Relaxed point defects in BiSb3Sc4 (Pm-3m)

Each is one defect in a periodic cell, named by the atoms that it adds and removes. Nearby atoms may have rearranged, and its site needn't be the most stable one. Unless it was free, the lattice is the bulk crystal's, which may come from another functional.

One interstitial H atom (Bi4HSb12Sc16), relaxed in r2SCAN+rVV10 with the lattice free:
33
Lattice="-5.9024 -5.9024 -5.9024 -5.8924 -5.8924 5.8824 -5.8823 5.8924 5.8924" pbc="T T T"
Sb -8.758 -5.888 -2.974
Sc -11.66 -9.022 0.048
Bi -11.74 -6.018 -0.031
Sc -8.796 -5.836 -0.026
Sc -11.712 -3.094 -0.003
Sb -8.79 -2.894 -0.033
Sc -5.842 -2.932 0.019
Sc -11.65 0.096 2.725
Sc -14.7 -8.834 2.903
Sb -8.788 -5.887 2.921
Sc -11.735 -5.836 2.913
Sc -14.688 -2.942 2.901
Sb -11.742 -2.894 2.919
Sc -8.796 -2.944 2.913
Sc -5.797 0.022 2.923
Sb -11.761 -8.767 2.97
Sb -14.682 -5.888 2.951
Sb -5.849 -2.926 2.961
Sb -8.729 -0.005 2.98
Bi -11.73 0.016 5.729
Sb -14.621 -2.875 5.84
Bi -11.872 -5.876 5.861
Sc -14.876 -5.797 5.941
Sc -8.948 -5.848 5.889
Sc -11.69 -2.932 5.866
Sb -8.748 -2.926 5.86
Sc -8.786 0.022 5.912
Sb -8.778 2.969 5.86
H -16.535 -4.789 6.949
Sc -11.702 0.044 8.653
Sc -14.684 -2.938 8.799
Sb -11.741 -2.924 8.813
Bi -11.955 -0.209 11.528
